Relaxed structures from a DFT study of N on C's site at the C core of the basal 30° Shockley partial in SiC (P63mc)

They can include metastable forms and reference structures, such as a clean host or a free molecule. Learned potentials proposed many of the starting structures, and made any amorphous part.

The defect in the dipole's cell (C447NSi448, charge -1), relaxed in r2SCAN:
896
Lattice="19.1785 -20.1684 -0.681 18.2296 20.1684 0.7312 0 0 12.3107" pbc="T T T"
Si 20.818 -2.199 0.129
C 15.392 -0.333 0.068
Si 11.79 0.254 0.106
C 17.266 -17.956 0.192
Si 20.835 -17.333 0.196
C 20.885 -15.441 0.25
C 20.898 -5.353 0.239
Si 19.106 -4.728 0.225
C 19.053 -2.834 0.152
C 24.434 -2.8 0.183
Si 15.476 -2.216 0.178
Si 26.209 -2.137 0.196
C 15.55 -15.434 0.285
Si 19.113 -14.809 0.26
C 19.14 -12.913 0.29
C 24.499 -12.924 0.315
Si 15.585 -12.286 0.322
Si 20.926 -12.29 0.291
C 15.592 -10.401 0.321
C 20.933 -10.398 0.301
Si 17.37 -9.77 0.3
Si 22.715 -9.763 0.323
C 17.361 -7.877 0.281
C 22.707 -7.861 0.316
Si 15.582 -7.257 0.296
Si 20.92 -7.244 0.282
C 15.559 -5.372 0.265
Si 13.778 -4.749 0.309
Si 24.475 -4.697 0.277
C 13.71 -2.861 0.25
C 13.805 -12.902 0.362
C 10.259 -10.386 0.425
C 26.288 -10.404 0.384
Si 12.037 -9.768 0.373
C 12.035 -7.884 0.353
Si 10.259 -7.264 0.408
Si 26.286 -7.214 0.392
C 10.261 -5.376 0.411
C 26.282 -5.3 0.358
Si 28.072 -9.772 0.451
C 28.068 -7.857 0.477
Si 8.478 -4.769 0.505
Si 29.896 -4.7 0.543
Si 10.218 -2.241 0.492
C 10.239 -0.487 0.488
C 31.673 -5.352 0.597
C 8.488 -2.905 0.559
C 29.939 -2.802 0.603
C 3.223 -2.842 0.667
Si 5.008 -2.214 0.653
Si 31.753 -2.192 0.69
C 5.08 -0.323 0.746
Si 8.655 0.247 0.721
C 31.878 -0.297 0.837
Si 3.331 0.313 0.775
Si 35.418 0.321 0.839
Si 30.141 0.344 0.91
C 3.423 2.204 0.875
Si 7.043 2.791 0.946
C 8.819 2.134 1.01
C 30.201 2.243 1.025
Si 33.738 2.846 0.961
C 7.082 4.691 1
Si 5.301 5.339 0.967
Si 7.112 7.856 1.041
Si 28.48 2.973 1.141
Si 10.695 5.286 1.122
Si 32.017 5.376 1.068
C 10.69 7.208 1.124
C 28.49 4.829 1.162
Si 26.71 5.424 1.239
C 26.709 7.301 1.231
Si 12.472 7.847 1.205
Si 28.488 7.909 1.171
C 12.465 9.751 1.215
Si 24.928 10.405 1.227
C 24.931 12.286 1.223
Si 12.473 12.92 1.248
C 25 2.254 1.314
Si 12.519 2.771 1.345
C 12.499 4.677 1.256
C 23.184 4.755 1.32
Si 16.076 5.345 1.324
Si 21.405 5.374 1.341
C 16.054 7.244 1.282
C 21.386 7.266 1.308
Si 17.828 7.875 1.303
Si 23.155 7.9 1.284
C 17.819 9.765 1.292
C 23.152 9.779 1.266
Si 14.249 10.387 1.261
Si 19.597 10.4 1.292
C 14.254 12.289 1.282
C 19.605 12.293 1.301
Si 17.829 12.915 1.309
Si 23.161 12.915 1.27
C 17.853 14.805 1.341
C 23.178 14.796 1.302
Si 16.082 15.438 1.34
Si 21.414 15.436 1.339
Si 25.075 0.353 1.435
C 14.349 2.185 1.42
C 19.71 2.216 1.425
Si 17.919 2.835 1.422
Si 23.225 2.866 1.37
C 17.868 4.725 1.355
C 16.131 17.333 1.401
Si 17.922 17.964 1.419
C 23.346 -0.297 1.523
Si 19.808 0.32 1.529
C 17.997 19.859 1.498
C 18.062 -0.322 1.565
Si 14.483 0.289 1.603
C 19.927 -17.958 1.721
Si 18.165 -17.329 1.739
C 16.387 -2.847 1.718
C 21.732 -2.823 1.691
Si 18.146 -2.209 1.676
Si 23.502 -2.181 1.686
C 12.749 -0.359 1.697
C 18.213 -15.439 1.793
Si 16.446 -14.805 1.823
Si 21.79 -14.814 1.799
C 21.817 -12.914 1.829
Si 18.252 -12.29 1.833
C 18.26 -10.401 1.837
Si 20.04 -9.768 1.837
C 14.701 -7.887 1.844
C 20.032 -7.871 1.822
Si 18.249 -7.252 1.813
C 18.226 -5.365 1.775
C 23.583 -5.335 1.818
Si 16.441 -4.738 1.787
Si 21.784 -4.718 1.772
C 27.207 -2.721 1.815
Si 12.845 -2.229 1.814
C 16.47 -12.912 1.853
Si 12.924 -12.273 1.912
Si 23.606 -12.295 1.851
C 12.929 -10.396 1.903
C 23.61 -10.396 1.869
Si 14.706 -9.773 1.865
Si 25.395 -9.762 1.914
C 25.389 -7.849 1.92
Si 12.923 -7.272 1.882
Si 23.599 -7.231 1.86
C 12.912 -5.398 1.865
Si 27.192 -4.656 1.903
Si 9.367 -9.766 1.97
C 9.367 -7.887 1.954
Si 7.591 -7.269 2.022
Si 28.966 -7.226 2.033
C 7.599 -5.399 2.049
Si 11.139 -4.777 1.959
C 11.114 -2.907 1.975
C 28.976 -5.319 2.051
Si 5.839 -4.744 2.11
Si 7.648 -2.237 2.142
Si 29.052 -2.16 2.144
Si 32.582 -4.724 2.16
C 5.868 -2.857 2.173
C 32.631 -2.826 2.228
Si 2.351 -2.206 2.218
Si 34.431 -2.201 2.267
C 7.732 -0.353 2.26
C 2.418 -0.312 2.295
Si 0.666 0.319 2.317
Si 5.987 0.293 2.306
Si 27.635 0.551 2.347
C 34.516 -0.306 2.366
Si 32.76 0.329 2.402
Si 4.337 2.824 2.435
C 29.273 -0.293 2.454
C 6.107 2.184 2.453
C 32.843 2.22 2.495
C 4.388 4.718 2.49
Si 9.772 2.718 2.618
Si 31.091 2.862 2.565
C 9.79 4.644 2.63
C 31.124 4.752 2.613
Si 8 5.305 2.562
C 8.007 7.221 2.586
C 27.62 2.37 2.704
Si 29.37 5.421 2.693
C 29.377 7.298 2.702
Si 9.794 7.843 2.653
C 9.788 9.753 2.68
Si 11.57 10.389 2.745
Si 25.852 2.92 2.823
C 25.828 4.793 2.797
Si 13.393 5.321 2.796
Si 24.055 5.399 2.843
C 13.376 7.228 2.759
C 18.723 7.255 2.848
C 24.045 7.285 2.82
Si 15.154 7.862 2.809
Si 20.494 7.885 2.845
Si 25.819 7.908 2.776
C 15.145 9.757 2.806
C 20.488 9.772 2.829
C 25.818 9.783 2.758
Si 16.926 10.393 2.829
Si 22.264 10.406 2.809
C 11.57 12.299 2.772
C 16.933 12.29 2.843
C 22.27 12.293 2.812
Si 15.153 12.914 2.831
Si 20.497 12.917 2.84
C 11.604 2.127 2.885
C 22.36 2.231 2.928
Si 15.241 2.82 2.944
Si 20.579 2.848 2.949
C 15.194 4.712 2.865
C 20.53 4.737 2.891
Si 18.746 5.36 2.887
C 15.178 14.807 2.863
C 20.518 14.803 2.872
Si 18.751 15.437 2.889
C 18.795 17.331 2.947
C 26.055 -0.246 2.989
Si 22.449 0.336 3.043
C 17.047 2.206 2.972
C 15.437 -0.336 3.133
C 20.705 -0.311 3.087
Si 17.166 0.311 3.089
C 19.052 -2.835 3.23
Si 20.816 -2.198 3.207
Si 11.779 0.232 3.244
C 17.266 -17.956 3.269
Si 20.831 -17.332 3.274
C 20.883 -15.44 3.328
Si 19.112 -14.809 3.337
C 15.573 -5.381 3.343
C 20.898 -5.354 3.318
Si 19.107 -4.729 3.303
C 13.763 -2.877 3.328
C 24.449 -2.787 3.26
Si 15.503 -2.221 3.255
Si 26.237 -2.118 3.279
C 15.551 -15.433 3.362
C 13.806 -12.903 3.44
C 19.139 -12.913 3.368
C 24.499 -12.923 3.392
Si 15.586 -12.288 3.4
Si 20.925 -12.29 3.369
C 15.595 -10.406 3.398
C 20.932 -10.398 3.379
Si 17.371 -9.773 3.377
Si 22.715 -9.764 3.401
C 12.037 -7.897 3.431
C 17.367 -7.881 3.358
C 22.707 -7.863 3.394
Si 15.588 -7.263 3.373
Si 20.92 -7.245 3.36
C 26.284 -5.3 3.434
Si 13.794 -4.762 3.381
Si 24.48 -4.69 3.354
C 10.257 -10.387 3.502
C 26.288 -10.404 3.462
Si 12.038 -9.775 3.45
Si 28.072 -9.772 3.528
Si 10.255 -7.289 3.487
Si 26.286 -7.213 3.468
C 10.251 -5.429 3.494
C 28.068 -7.857 3.554
Si 8.481 -4.785 3.587
Si 29.894 -4.701 3.626
Si 10.238 -2.32 3.593
C 31.673 -5.352 3.675
C 8.477 -2.916 3.652
C 3.216 -2.844 3.744
C 29.935 -2.804 3.693
Si 4.995 -2.215 3.731
Si 31.748 -2.188 3.775
C 5.053 -0.324 3.816
Si 3.314 0.314 3.847
C 31.858 -0.293 3.933
Si 8.58 0.254 3.862
Si 35.419 0.321 3.915
Si 30.101 0.352 4.005
C 3.417 2.205 3.953
Si 7.033 2.797 4.029
Si 33.738 2.847 4.038
Si 5.299 5.341 4.045
C 10.216 -0.515 4.149
C 8.809 2.135 4.093
C 30.204 2.241 4.109
C 7.08 4.694 4.079
Si 32.018 5.376 4.146
Si 7.112 7.856 4.12
Si 28.474 2.929 4.228
C 28.486 4.805 4.244
Si 10.699 5.288 4.197
C 10.692 7.209 4.201
Si 28.487 7.91 4.248
C 12.504 4.682 4.325
Si 26.712 5.418 4.318
C 26.71 7.297 4.308
Si 12.473 7.848 4.282
C 12.466 9.752 4.293
C 23.151 9.779 4.343
Si 14.249 10.387 4.339
Si 24.928 10.404 4.305
C 24.932 12.284 4.301
Si 12.473 12.92 4.326
Si 23.161 12.913 4.347
C 25 2.263 4.388
Si 12.534 2.782 4.413
Si 23.225 2.867 4.445
C 17.868 4.726 4.434
C 23.183 4.755 4.398
Si 16.077 5.346 4.402
Si 21.405 5.374 4.418
C 16.054 7.245 4.36
C 21.385 7.266 4.386
Si 17.828 7.875 4.381
Si 23.154 7.899 4.361
C 17.819 9.765 4.37
Si 19.598 10.4 4.37
C 14.254 12.289 4.36
C 19.605 12.293 4.378
Si 17.829 12.915 4.387
C 17.853 14.804 4.418
C 23.176 14.794 4.378
Si 16.082 15.437 4.417
Si 21.411 15.434 4.416
Si 25.114 0.371 4.496
C 14.363 2.188 4.487
C 19.711 2.216 4.504
Si 17.921 2.836 4.501
C 16.131 17.333 4.478
Si 17.922 17.964 4.496
C 23.365 -0.288 4.585
Si 14.541 0.292 4.647
Si 19.808 0.321 4.611
C 17.996 19.859 4.574
C 12.85 -0.372 4.72
C 18.064 -0.321 4.65
C 19.925 -17.958 4.8
Si 18.163 -17.329 4.818
Si 21.785 -4.716 4.849
C 16.4 -2.847 4.803
C 21.735 -2.82 4.767
Si 18.153 -2.208 4.759
Si 23.506 -2.173 4.759
C 18.212 -15.438 4.872
Si 16.445 -14.805 4.902
Si 21.789 -14.812 4.877
C 16.47 -12.912 4.931
C 21.816 -12.913 4.907
Si 18.252 -12.29 4.912
Si 23.607 -12.296 4.93
C 18.261 -10.402 4.916
C 23.61 -10.397 4.947
Si 14.71 -9.778 4.942
Si 20.04 -9.768 4.915
C 14.71 -7.897 4.921
C 20.033 -7.873 4.901
Si 18.251 -7.253 4.892
Si 23.599 -7.231 4.936
C 12.934 -5.426 4.938
C 18.23 -5.366 4.855
C 23.584 -5.335 4.892
Si 16.446 -4.739 4.865
C 27.198 -2.731 4.896
Si 12.88 -2.261 4.869
Si 12.924 -12.274 4.989
C 12.93 -10.398 4.982
Si 25.395 -9.762 4.992
C 9.365 -7.897 5.039
C 25.389 -7.848 4.997
Si 12.934 -7.289 4.957
Si 11.159 -4.839 5.015
Si 27.189 -4.659 4.981
C 11.174 -3.014 5.018
Si 9.365 -9.771 5.052
Si 7.591 -7.272 5.103
Si 28.966 -7.228 5.112
C 7.595 -5.402 5.13
C 28.974 -5.323 5.129
Si 5.833 -4.75 5.188
Si 32.583 -4.725 5.237
Si 7.611 -2.242 5.214
Si 29.022 -2.148 5.222
C 5.846 -2.867 5.251
C 32.636 -2.829 5.303
Si 2.349 -2.207 5.298
Si 34.433 -2.201 5.344
C 7.617 -0.356 5.329
C 2.414 -0.312 5.374
C 34.524 -0.306 5.441
Si 0.662 0.319 5.396
Si 5.926 0.299 5.385
C 29.161 -0.262 5.515
Si 32.773 0.331 5.471
C 6.095 2.187 5.532
Si 4.331 2.829 5.514
C 32.846 2.221 5.573
Si 31.095 2.864 5.64
C 4.385 4.721 5.568
Si 8.004 5.303 5.639
Si 9.797 2.723 5.692
C 9.797 4.646 5.705
C 31.126 4.753 5.69
C 8.009 7.219 5.664
Si 9.794 7.844 5.731
C 27.591 2.374 5.777
Si 29.371 5.423 5.762
C 13.376 7.228 5.836
C 29.377 7.299 5.777
C 9.788 9.753 5.757
C 25.816 9.78 5.836
Si 11.57 10.389 5.823
C 11.57 12.298 5.85
C 10.251 -0.523 5.91
C 11.644 2.149 5.947
Si 25.838 2.93 5.899
C 15.193 4.712 5.943
C 25.822 4.8 5.876
Si 13.394 5.322 5.874
Si 24.051 5.402 5.921
C 18.723 7.255 5.927
C 24.042 7.286 5.898
Si 15.154 7.862 5.887
Si 20.494 7.885 5.923
Si 25.817 7.907 5.853
C 15.145 9.757 5.884
C 20.488 9.771 5.907
Si 16.926 10.393 5.906
Si 22.264 10.405 5.887
C 16.933 12.29 5.921
C 22.27 12.293 5.89
Si 15.154 12.913 5.908
Si 20.497 12.917 5.918
C 15.179 14.806 5.94
C 25.949 -0.284 6.045
C 22.363 2.231 6.006
Si 15.241 2.82 6.022
Si 20.581 2.848 6.028
C 20.53 4.737 5.969
Si 18.746 5.36 5.966
C 20.518 14.802 5.95
Si 18.75 15.437 5.968
C 18.793 17.33 6.026
Si 22.46 0.336 6.113
Si 27.59 0.555 6.141
C 17.045 2.206 6.051
C 15.424 -0.333 6.219
C 20.713 -0.311 6.166
Si 11.883 0.255 6.179
Si 17.16 0.311 6.174
C 17.265 -17.956 6.348
C 19.056 -2.834 6.313
C 24.433 -2.8 6.339
Si 15.503 -2.219 6.334
Si 20.82 -2.198 6.287
Si 20.83 -17.331 6.353
C 15.55 -15.434 6.441
C 20.883 -15.44 6.406
Si 19.112 -14.808 6.416
C 19.139 -12.912 6.446
Si 20.926 -12.29 6.447
C 17.367 -7.881 6.437
Si 15.588 -7.263 6.45
Si 20.921 -7.244 6.438
C 15.573 -5.38 6.421
C 20.9 -5.354 6.396
Si 19.108 -4.728 6.382
Si 24.474 -4.697 6.432
C 13.764 -2.874 6.411
Si 26.209 -2.137 6.351
C 13.805 -12.903 6.519
C 24.502 -12.928 6.47
Si 15.585 -12.289 6.479
C 15.595 -10.406 6.478
C 20.933 -10.398 6.458
C 26.289 -10.405 6.54
Si 12.038 -9.775 6.529
Si 17.371 -9.773 6.456
Si 22.716 -9.764 6.479
C 12.037 -7.897 6.508
C 22.708 -7.861 6.472
Si 26.286 -7.213 6.547
C 26.282 -5.3 6.513
Si 13.794 -4.761 6.456
Si 10.267 -2.319 6.504
C 10.257 -10.388 6.583
Si 28.072 -9.772 6.606
C 28.067 -7.857 6.632
Si 10.255 -7.289 6.568
C 10.253 -5.428 6.57
Si 8.487 -4.777 6.657
Si 29.896 -4.7 6.698
C 8.495 -2.902 6.707
C 31.673 -5.352 6.752
C 3.215 -2.845 6.825
C 29.94 -2.802 6.758
Si 4.995 -2.216 6.812
Si 31.753 -2.192 6.845
Si 8.678 0.223 6.809
C 5.037 -0.325 6.902
Si 3.306 0.314 6.932
C 31.878 -0.297 6.992
Si 35.417 0.321 6.995
C 3.415 2.205 7.032
Si 30.142 0.344 7.065
Si 7.052 2.776 7.101
Si 33.737 2.846 7.117
Si 5.305 5.334 7.122
C 8.849 2.106 7.156
C 30.201 2.243 7.18
C 7.09 4.681 7.154
Si 32.016 5.376 7.224
Si 7.114 7.855 7.197
Si 28.48 2.973 7.297
C 28.49 4.829 7.318
Si 10.699 5.29 7.278
C 10.691 7.21 7.279
Si 28.487 7.908 7.328
C 12.504 4.687 7.405
Si 26.71 5.423 7.395
C 16.053 7.244 7.438
C 26.709 7.3 7.387
Si 12.473 7.847 7.36
Si 23.154 7.899 7.439
C 12.466 9.751 7.371
C 17.819 9.765 7.448
C 23.151 9.778 7.422
Si 14.249 10.387 7.416
Si 19.597 10.4 7.448
Si 24.928 10.404 7.383
C 14.254 12.289 7.437
C 24.932 12.284 7.381
Si 12.473 12.92 7.403
Si 23.161 12.913 7.427
C 25 2.254 7.47
Si 12.534 2.788 7.496
Si 23.225 2.866 7.526
C 17.867 4.725 7.512
C 23.184 4.754 7.477
Si 16.075 5.345 7.481
Si 21.405 5.374 7.497
C 21.385 7.266 7.464
Si 17.828 7.874 7.459
C 19.605 12.293 7.456
Si 17.829 12.915 7.465
C 17.853 14.804 7.497
C 23.175 14.793 7.459
Si 16.081 15.437 7.495
Si 21.411 15.433 7.495
Si 25.075 0.354 7.592
C 14.355 2.189 7.565
C 19.709 2.216 7.582
Si 17.917 2.835 7.58
C 16.13 17.333 7.557
Si 17.921 17.964 7.576
C 18.059 -0.321 7.73
C 23.346 -0.297 7.681
Si 14.484 0.294 7.723
Si 19.807 0.32 7.69
C 17.995 19.859 7.655
C 21.733 -2.823 7.848
Si 18.148 -2.208 7.839
Si 23.503 -2.181 7.843
C 12.746 -0.355 7.781
C 19.926 -17.958 7.878
Si 18.164 -17.328 7.896
C 18.212 -15.438 7.949
C 18.227 -5.365 7.933
Si 16.442 -4.737 7.943
Si 21.784 -4.718 7.929
C 16.391 -2.846 7.886
Si 12.848 -2.234 7.93
Si 16.445 -14.804 7.979
Si 21.792 -14.814 7.954
C 16.47 -12.912 8.01
C 21.817 -12.915 7.984
Si 18.252 -12.289 7.99
Si 23.608 -12.297 8.007
C 18.26 -10.401 7.995
C 23.611 -10.397 8.024
Si 14.706 -9.773 8.02
Si 20.04 -9.768 7.993
C 14.703 -7.887 7.998
C 20.032 -7.872 7.979
Si 12.925 -7.273 8.032
Si 18.249 -7.252 7.97
Si 23.599 -7.231 8.016
C 12.916 -5.4 8.013
C 23.584 -5.335 7.973
C 27.207 -2.721 7.97
Si 12.924 -12.273 8.069
C 12.929 -10.396 8.061
Si 9.367 -9.766 8.132
Si 25.395 -9.763 8.069
C 9.367 -7.888 8.122
C 25.389 -7.849 8.075
Si 11.143 -4.781 8.074
Si 27.192 -4.656 8.058
C 11.126 -2.915 8.07
Si 7.592 -7.267 8.18
Si 28.967 -7.227 8.189
C 7.601 -5.396 8.205
C 28.976 -5.319 8.206
Si 5.84 -4.744 8.264
Si 32.582 -4.724 8.315
C 5.872 -2.859 8.326
Si 7.654 -2.232 8.283
Si 29.052 -2.16 8.299
C 32.631 -2.826 8.383
Si 2.349 -2.206 8.377
Si 34.43 -2.201 8.423
C 7.71 -0.353 8.356
Si 5.979 0.291 8.434
C 2.413 -0.312 8.457
C 34.516 -0.306 8.523
Si 0.663 0.319 8.476
Si 27.636 0.551 8.502
C 29.274 -0.293 8.61
Si 32.76 0.329 8.558
C 6.11 2.18 8.604
Si 4.341 2.822 8.588
C 4.39 4.716 8.645
C 32.842 2.22 8.651
Si 31.091 2.862 8.721
Si 8.006 5.3 8.717
C 8.009 7.218 8.741
Si 9.797 2.71 8.774
C 9.795 4.642 8.781
C 31.124 4.752 8.769
Si 29.37 5.421 8.849
Si 9.794 7.843 8.809
C 9.788 9.753 8.835
C 27.62 2.37 8.86
C 13.376 7.228 8.915
C 29.377 7.298 8.858
Si 25.819 7.908 8.932
C 25.818 9.782 8.914
Si 11.57 10.388 8.9
C 11.57 12.298 8.927
C 11.636 2.155 9.028
Si 25.853 2.92 8.979
C 15.191 4.709 9.022
C 20.529 4.737 9.047
C 25.828 4.793 8.953
Si 13.392 5.323 8.954
Si 18.745 5.36 9.044
Si 24.055 5.4 8.999
C 18.722 7.255 9.004
C 24.045 7.285 8.976
Si 15.153 7.862 8.965
Si 20.494 7.885 9.001
C 15.145 9.757 8.962
C 20.487 9.771 8.985
Si 16.926 10.393 8.984
Si 22.263 10.406 8.966
C 16.933 12.29 8.998
C 22.27 12.293 8.969
Si 15.153 12.913 8.986
Si 20.497 12.917 8.996
C 15.178 14.807 9.018
C 20.518 14.802 9.029
Si 18.751 15.437 9.046
C 26.056 -0.246 9.145
C 17.038 2.204 9.129
C 22.359 2.231 9.084
Si 15.234 2.816 9.102
Si 20.577 2.848 9.106
C 18.794 17.33 9.104
C 20.703 -0.311 9.246
Si 17.141 0.309 9.247
Si 22.448 0.336 9.2
C 15.391 -0.333 9.29
Si 11.794 0.257 9.294
C 17.266 -17.956 9.425
Si 20.835 -17.333 9.429
C 19.052 -2.834 9.391
C 24.45 -2.787 9.415
Si 15.482 -2.216 9.412
Si 20.815 -2.199 9.366
Si 26.237 -2.118 9.435
C 15.551 -15.433 9.518
C 20.885 -15.441 9.483
Si 19.113 -14.809 9.493
C 19.14 -12.913 9.523
C 24.5 -12.926 9.548
Si 20.926 -12.29 9.524
C 20.932 -10.398 9.535
Si 17.37 -9.77 9.533
C 17.362 -7.878 9.515
C 22.707 -7.863 9.55
Si 15.583 -7.257 9.527
Si 20.92 -7.244 9.516
C 15.562 -5.373 9.498
C 20.898 -5.354 9.474
Si 13.782 -4.749 9.529
Si 19.106 -4.728 9.46
Si 24.481 -4.69 9.509
C 13.722 -2.862 9.489
C 10.218 -0.498 9.485
C 13.806 -12.902 9.596
Si 15.585 -12.286 9.557
C 15.593 -10.401 9.556
C 26.289 -10.405 9.617
Si 12.037 -9.768 9.606
Si 22.715 -9.765 9.556
C 12.035 -7.884 9.586
Si 10.259 -7.267 9.645
Si 26.287 -7.214 9.623
C 10.261 -5.382 9.65
C 26.284 -5.3 9.589
Si 10.23 -2.249 9.598
C 10.258 -10.384 9.661
Si 28.072 -9.772 9.684
C 28.068 -7.857 9.709
Si 8.48 -4.769 9.738
C 31.672 -5.352 9.83
Si 29.894 -4.702 9.781
C 8.503 -2.905 9.805
C 29.935 -2.804 9.849
C 3.223 -2.842 9.899
Si 5.007 -2.214 9.884
Si 31.748 -2.188 9.93
Si 8.664 0.237 9.942
C 5.071 -0.323 9.966
Si 3.327 0.312 10.002
C 31.858 -0.293 10.089
Si 35.42 0.321 10.073
C 3.422 2.204 10.107
Si 30.101 0.352 10.16
C 8.83 2.126 10.24
Si 7.05 2.785 10.179
Si 33.738 2.846 10.194
C 7.085 4.688 10.232
Si 5.304 5.336 10.199
C 30.204 2.241 10.264
Si 32.018 5.376 10.302
Si 7.113 7.855 10.274
Si 28.474 2.93 10.383
C 28.486 4.805 10.399
Si 10.697 5.287 10.355
C 10.69 7.208 10.357
Si 12.472 7.846 10.438
Si 28.488 7.911 10.405
C 12.465 9.751 10.449
C 25 2.263 10.544
C 12.502 4.685 10.486
Si 26.713 5.418 10.473
C 16.053 7.243 10.516
C 21.386 7.266 10.541
C 26.711 7.298 10.464
Si 17.827 7.874 10.536
Si 23.155 7.9 10.516
C 17.819 9.764 10.525
C 23.152 9.779 10.499
Si 14.249 10.387 10.494
Si 19.597 10.399 10.526
Si 24.928 10.406 10.46
C 14.254 12.289 10.515
C 19.604 12.293 10.534
C 24.932 12.287 10.457
Si 12.473 12.92 10.481
Si 17.828 12.915 10.543
Si 23.161 12.915 10.503
C 23.178 14.796 10.534
C 14.348 2.183 10.649
Si 12.526 2.783 10.576
Si 23.225 2.867 10.6
C 17.866 4.724 10.59
C 23.184 4.756 10.553
Si 16.074 5.344 10.559
Si 21.405 5.374 10.573
C 17.853 14.804 10.575
Si 16.082 15.437 10.573
Si 21.414 15.435 10.571
C 16.131 17.333 10.634
C 23.366 -0.288 10.74
Si 25.114 0.371 10.652
C 19.706 2.215 10.66
Si 17.914 2.833 10.658
Si 17.922 17.964 10.653
C 17.997 19.859 10.733
C 18.046 -0.321 10.805
Si 14.475 0.287 10.818
Si 19.798 0.32 10.766
C 21.736 -2.82 10.922
Si 18.141 -2.208 10.915
Si 23.507 -2.174 10.915
C 12.745 -0.363 10.889
C 19.929 -17.959 10.955
Si 18.166 -17.33 10.973
C 18.213 -15.439 11.027
Si 21.791 -14.814 11.031
Si 18.247 -7.251 11.047
C 18.223 -5.363 11.01
C 23.585 -5.335 11.047
Si 16.436 -4.735 11.021
Si 21.786 -4.716 11.005
C 16.381 -2.843 10.959
Si 12.843 -2.224 11.021
Si 16.446 -14.805 11.057
C 16.47 -12.911 11.087
C 21.817 -12.914 11.062
Si 12.924 -12.271 11.145
Si 18.252 -12.289 11.067
Si 23.607 -12.296 11.084
C 12.928 -10.392 11.138
C 18.26 -10.4 11.071
C 23.61 -10.396 11.102
Si 14.704 -9.768 11.098
Si 20.039 -9.768 11.07
Si 25.395 -9.762 11.146
C 14.697 -7.878 11.077
C 20.03 -7.871 11.056
Si 12.918 -7.263 11.112
Si 23.6 -7.231 11.091
C 12.904 -5.375 11.094
Si 27.19 -4.659 11.136
C 27.199 -2.732 11.052
Si 9.368 -9.762 11.207
C 9.369 -7.88 11.194
C 25.389 -7.848 11.152
Si 11.137 -4.773 11.168
N 11.129 -2.929 11.157
Si 7.59 -7.266 11.257
Si 28.966 -7.228 11.267
C 7.599 -5.396 11.283
C 28.974 -5.323 11.285
Si 5.838 -4.743 11.342
Si 32.583 -4.725 11.392
C 5.867 -2.858 11.403
Si 7.642 -2.222 11.365
Si 29.022 -2.148 11.378
C 32.636 -2.829 11.459
Si 2.356 -2.206 11.453
Si 34.433 -2.201 11.499
C 2.428 -0.312 11.532
C 7.694 -0.347 11.465
Si 5.979 0.296 11.523
C 34.524 -0.306 11.597
Si 0.671 0.318 11.552
Si 32.772 0.331 11.627
C 29.161 -0.262 11.67
C 6.106 2.186 11.683
C 32.846 2.221 11.728
Si 4.34 2.825 11.666
C 4.388 4.718 11.722
Si 31.095 2.864 11.795
C 31.126 4.753 11.846
Si 8.003 5.302 11.794
C 8.008 7.22 11.819
C 27.591 2.374 11.933
Si 9.786 2.714 11.85
C 9.793 4.645 11.861
Si 29.371 5.424 11.918
C 29.378 7.3 11.932
Si 9.793 7.842 11.886
C 9.788 9.753 11.913
C 25.823 4.8 12.032
Si 13.389 5.318 12.033
C 13.375 7.226 11.994
Si 15.153 7.861 12.043
Si 25.819 7.91 12.008
C 15.144 9.757 12.039
C 25.819 9.785 11.991
Si 11.57 10.388 11.978
Si 22.264 10.406 12.043
C 11.57 12.298 12.005
C 22.27 12.294 12.046
C 11.625 2.149 12.109
Si 25.838 2.931 12.054
C 15.19 4.708 12.1
C 20.53 4.736 12.124
Si 18.746 5.36 12.12
Si 24.052 5.403 12.076
C 18.723 7.255 12.081
C 24.044 7.288 12.053
Si 20.495 7.885 12.078
C 20.488 9.772 12.063
Si 16.925 10.392 12.062
C 16.932 12.29 12.076
Si 15.153 12.913 12.064
Si 20.497 12.918 12.074
C 15.179 14.806 12.096
C 20.519 14.804 12.106
Si 18.752 15.437 12.123
C 25.949 -0.284 12.2
C 17.037 2.204 12.208
C 22.363 2.231 12.16
Si 15.231 2.814 12.182
Si 20.58 2.847 12.182
C 18.797 17.331 12.181
C 20.711 -0.311 12.316
Si 17.14 0.309 12.329
Si 22.459 0.336 12.266
Si 27.59 0.555 12.296
